Relaxed structures from a DFT study of one Pd atom on free-standing monolayer 1H-MoS2 with one Mo vacancy

They can include metastable forms and reference structures, such as a clean host or a free molecule. Learned potentials proposed many of the starting structures, and made any amorphous part.

A slab (Mo26PdS54), relaxed in r2SCAN+rVV10:
81
Lattice="14.2758 8.2421 0 -14.2758 8.2421 0 0 0 17" pbc="T T F"
S 0 2.015 6.888
S -7.91 4.566 6.946
S -4.75 4.572 6.948
S 4.748 4.572 6.948
S 7.908 4.566 6.946
S -12.533 7.235 6.889
S 12.529 7.233 6.887
S -0.001 7.351 6.946
S -7.943 10.069 6.948
S -1.586 10.085 6.947
S 1.584 10.085 6.947
S 7.94 10.069 6.948
S -3.146 1.816 6.95
S 3.144 1.815 6.951
S -1.593 4.625 6.952
S 1.591 4.626 6.952
S -9.475 7.308 6.952
S -6.335 7.318 6.95
S -3.172 7.34 6.95
S 3.17 7.34 6.95
S 6.332 7.318 6.95
S 9.472 7.307 6.951
S -4.773 10.068 6.95
S 4.77 10.068 6.95
S -3.212 12.792 6.951
S 3.209 12.793 6.952
S -0.001 12.852 6.95
Mo -4.747 2.74 8.504
Mo 4.744 2.74 8.504
Mo -1.563 2.788 8.489
Mo 1.561 2.789 8.488
Mo -9.486 5.476 8.506
Mo -6.334 5.485 8.508
Mo -3.18 5.514 8.51
Mo -0.001 5.532 8.506
Mo 3.178 5.515 8.51
Mo 6.331 5.485 8.508
Mo 9.484 5.476 8.506
Mo -11.081 8.2 8.489
Mo -7.912 8.238 8.51
Mo -4.76 8.242 8.508
Mo 4.757 8.242 8.508
Mo 7.909 8.237 8.51
Mo 11.078 8.2 8.488
Mo -1.585 8.257 8.508
Mo 1.583 8.257 8.508
Mo -6.36 10.983 8.508
Mo -3.188 10.973 8.51
Mo -0.001 11.004 8.503
Mo 3.185 10.974 8.51
Mo 6.358 10.983 8.508
Mo -1.636 13.737 8.487
Mo 1.633 13.737 8.489
Pd -14.272 8.241 8.958
S -3.153 1.819 10.042
S 3.15 1.819 10.042
S -0.002 12.845 10.042
S -0.001 1.983 10.111
S -7.911 4.566 10.069
S -4.751 4.57 10.064
S -1.595 4.616 10.06
S 1.593 4.616 10.06
S 4.748 4.57 10.065
S 7.908 4.566 10.069
S -12.558 7.249 10.113
S -9.481 7.314 10.06
S -6.334 7.317 10.067
S -3.172 7.341 10.067
S 3.169 7.341 10.068
S 6.332 7.317 10.067
S 9.48 7.314 10.059
S 12.558 7.251 10.109
S -0.001 7.351 10.069
S -7.944 10.07 10.064
S -4.773 10.068 10.067
S -1.585 10.086 10.064
S 1.582 10.086 10.064
S 4.771 10.068 10.067
S 7.942 10.07 10.064
S -3.202 12.795 10.059
S 3.2 12.795 10.06

A slab (Mo26PdS54), relaxed in r2SCAN+rVV10:
81
Lattice="14.2758 8.2421 0 -14.2758 8.2421 0 0 0 17" pbc="T T F"
S -12.534 7.251 6.797
S 12.532 7.251 6.798
S -7.902 4.567 6.911
S -4.745 4.582 6.933
S 4.743 4.582 6.933
S 7.9 4.567 6.911
S -9.467 7.318 6.892
S -6.331 7.32 6.919
S -3.169 7.324 6.925
S -0.001 7.322 6.932
S 3.167 7.324 6.924
S 6.329 7.32 6.919
S 9.465 7.318 6.893
S -7.945 10.077 6.925
S -4.777 10.058 6.91
S -1.594 10.059 6.899
S 1.592 10.059 6.898
S 4.775 10.058 6.91
S 7.944 10.077 6.925
S -3.237 12.771 6.869
S -0.001 12.801 6.866
S 3.235 12.771 6.869
S -3.145 1.864 6.961
S 3.143 1.864 6.96
S -1.577 4.579 6.975
S 1.575 4.579 6.975
S -0.001 1.778 7.099
Pd -0.001 15.949 8.263
Mo -11.023 8.25 8.449
Mo 11.021 8.25 8.45
Mo -0.001 10.986 8.437
Mo -1.665 13.702 8.398
Mo 1.663 13.702 8.397
Mo -4.758 2.757 8.497
Mo 4.755 2.757 8.497
Mo -6.336 5.493 8.481
Mo -3.178 5.516 8.499
Mo -0.001 5.524 8.521
Mo 3.176 5.516 8.499
Mo 6.334 5.493 8.481
Mo -7.915 8.237 8.474
Mo -4.757 8.242 8.478
Mo 4.755 8.242 8.478
Mo 7.913 8.237 8.474
Mo -1.587 8.252 8.477
Mo 1.585 8.252 8.477
Mo -6.353 10.984 8.473
Mo -3.186 10.976 8.455
Mo 3.184 10.976 8.455
Mo 6.351 10.984 8.473
Mo -4.783 13.721 8.454
Mo 4.78 13.721 8.453
Mo -1.58 2.789 8.583
Mo 1.578 2.789 8.583
S -12.664 7.323 9.918
S 12.662 7.323 9.919
S -0.001 12.845 9.95
S -9.493 7.305 10.024
S -6.338 7.325 10.037
S 6.336 7.325 10.037
S 9.491 7.305 10.024
S -3.173 7.351 10.044
S 3.171 7.351 10.044
S -7.926 10.068 10.038
S -4.761 10.075 10.028
S -1.581 10.094 10.015
S 1.579 10.094 10.015
S 4.759 10.075 10.028
S 7.924 10.068 10.038
S -6.351 12.814 10.028
S -3.189 12.809 10.004
S 3.187 12.81 10.003
S 6.348 12.815 10.028
S -4.762 4.587 10.053
S -1.604 4.647 10.088
S 1.602 4.647 10.088
S 4.76 4.587 10.053
S -0.001 7.367 10.051
S -11.088 10.054 10.06
S 11.086 10.055 10.061
S -0.001 2.025 10.203

A slab (Mo26PdS54), relaxed in r2SCAN+rVV10:
81
Lattice="14.2758 8.2421 0 -14.2758 8.2421 0 0 0 17" pbc="T T F"
S 0.017 2 6.801
S -1.726 15.465 6.8
S -4.763 4.586 6.901
S 1.609 4.623 6.895
S 4.759 4.561 6.928
S -1.594 4.654 6.873
S -6.344 7.318 6.926
S -3.173 7.344 6.913
S 3.178 7.336 6.922
S 6.326 7.313 6.912
S 9.446 7.291 6.872
S 0.009 7.353 6.914
S -7.931 10.055 6.935
S -4.767 10.059 6.922
S -1.573 10.078 6.927
S 1.6 10.079 6.934
S 4.764 10.072 6.926
S 7.92 10.069 6.901
S 11.091 10.078 6.87
S -6.366 12.796 6.914
S -3.202 12.775 6.895
S 6.346 12.817 6.932
S -9.517 7.312 6.974
S -11.086 10.029 6.961
S 0.045 12.824 6.96
S 3.182 12.824 6.973
S 1.545 15.59 7.097
Pd 13.816 8.505 8.267
Mo -1.573 2.827 8.402
Mo 11.038 8.186 8.401
Mo 9.519 10.986 8.441
Mo 1.638 2.808 8.452
Mo -6.332 5.484 8.479
Mo -3.174 5.507 8.459
Mo 0.002 5.517 8.457
Mo 3.181 5.506 8.476
Mo 6.34 5.486 8.476
Mo -7.906 8.23 8.499
Mo -4.755 8.235 8.48
Mo -1.583 8.246 8.476
Mo 1.593 8.246 8.483
Mo 4.764 8.238 8.48
Mo 7.917 8.233 8.458
Mo -9.506 10.978 8.498
Mo -6.347 10.977 8.483
Mo -3.181 10.972 8.476
Mo 0.013 10.981 8.498
Mo 3.193 10.97 8.499
Mo 6.358 10.979 8.479
Mo -4.78 13.719 8.457
Mo -1.616 13.657 8.452
Mo 4.788 13.717 8.52
Mo -11.066 8.21 8.581
Mo 1.63 13.717 8.58
S 0.015 1.852 9.923
S -1.6 15.54 9.923
S -4.741 4.559 10.018
S -1.584 4.594 10.007
S 1.585 4.606 10.027
S 4.761 4.581 10.04
S -6.32 7.308 10.046
S -3.167 7.322 10.031
S 0.001 7.329 10.031
S 3.179 7.328 10.04
S 6.349 7.319 10.031
S 9.503 7.313 10.007
S -4.76 10.062 10.04
S -1.59 10.066 10.04
S 4.784 10.057 10.046
S 7.955 10.064 10.017
S 11.128 10.056 9.954
S -6.349 12.815 10.031
S -3.199 12.804 10.027
S 3.169 1.848 10.061
S -9.446 7.301 10.087
S -7.919 10.066 10.054
S 1.596 10.063 10.054
S -0.019 12.812 10.06
S 3.227 12.768 10.087
S 6.383 12.796 10.052
S 1.757 15.467 10.2

A slab (Mo26PdS54), relaxed in r2SCAN+rVV10:
81
Lattice="14.2758 8.2421 0 -14.2758 8.2421 0 0 0 17" pbc="T T F"
S -0.001 2.031 6.799
S -4.762 4.593 6.948
S 4.76 4.593 6.947
S -1.604 4.653 6.914
S 1.602 4.653 6.914
S -0.001 7.372 6.95
S -11.089 10.061 6.94
S 11.087 10.061 6.941
S -7.927 4.578 6.972
S 7.925 4.578 6.972
S -9.493 7.31 6.975
S -6.338 7.331 6.962
S 6.336 7.331 6.963
S 9.491 7.311 6.976
S -3.173 7.356 6.956
S 3.171 7.357 6.956
S -7.926 10.074 6.962
S -4.761 10.08 6.972
S -1.581 10.099 6.985
S 1.579 10.099 6.985
S 4.76 10.08 6.972
S 7.924 10.074 6.962
S -3.19 12.815 6.996
S 3.188 12.815 6.995
S -0.001 12.85 7.049
S -12.664 7.328 7.079
S 12.661 7.328 7.079
Mo -1.58 2.795 8.42
Mo 1.578 2.795 8.419
Mo -4.757 2.762 8.504
Mo 4.755 2.762 8.503
Mo -9.495 5.485 8.546
Mo -6.336 5.499 8.519
Mo -3.178 5.522 8.502
Mo -0.001 5.53 8.481
Mo 3.176 5.522 8.502
Mo 6.334 5.499 8.519
Mo 9.493 5.485 8.546
Mo -7.915 8.243 8.526
Mo -4.758 8.248 8.522
Mo 4.756 8.248 8.522
Mo 7.913 8.243 8.526
Mo -11.023 8.255 8.549
Mo -1.587 8.258 8.523
Mo 1.585 8.258 8.523
Mo -6.353 10.99 8.526
Mo -3.186 10.982 8.544
Mo 3.184 10.982 8.544
Mo 6.351 10.99 8.526
Mo 11.021 8.255 8.55
Mo -0.001 10.992 8.562
Mo -1.665 13.707 8.601
Mo 1.663 13.707 8.6
Pd -0.001 15.955 8.734
S -0.001 1.786 9.905
S -3.145 1.869 10.041
S 3.143 1.869 10.04
S -1.577 4.585 10.027
S 1.575 4.585 10.027
S -7.902 4.573 10.089
S -4.746 4.588 10.068
S 4.744 4.587 10.067
S 7.9 4.573 10.089
S -9.467 7.323 10.107
S -6.332 7.326 10.08
S -3.17 7.331 10.076
S -0.001 7.329 10.069
S 3.167 7.331 10.076
S 6.329 7.326 10.081
S 9.465 7.323 10.107
S -7.946 10.083 10.074
S -4.777 10.064 10.09
S -1.594 10.066 10.101
S 1.592 10.066 10.101
S 4.775 10.064 10.09
S 7.943 10.083 10.075
S -3.237 12.776 10.13
S -0.001 12.807 10.132
S 3.235 12.777 10.13
S -12.534 7.256 10.2
S 12.532 7.256 10.201
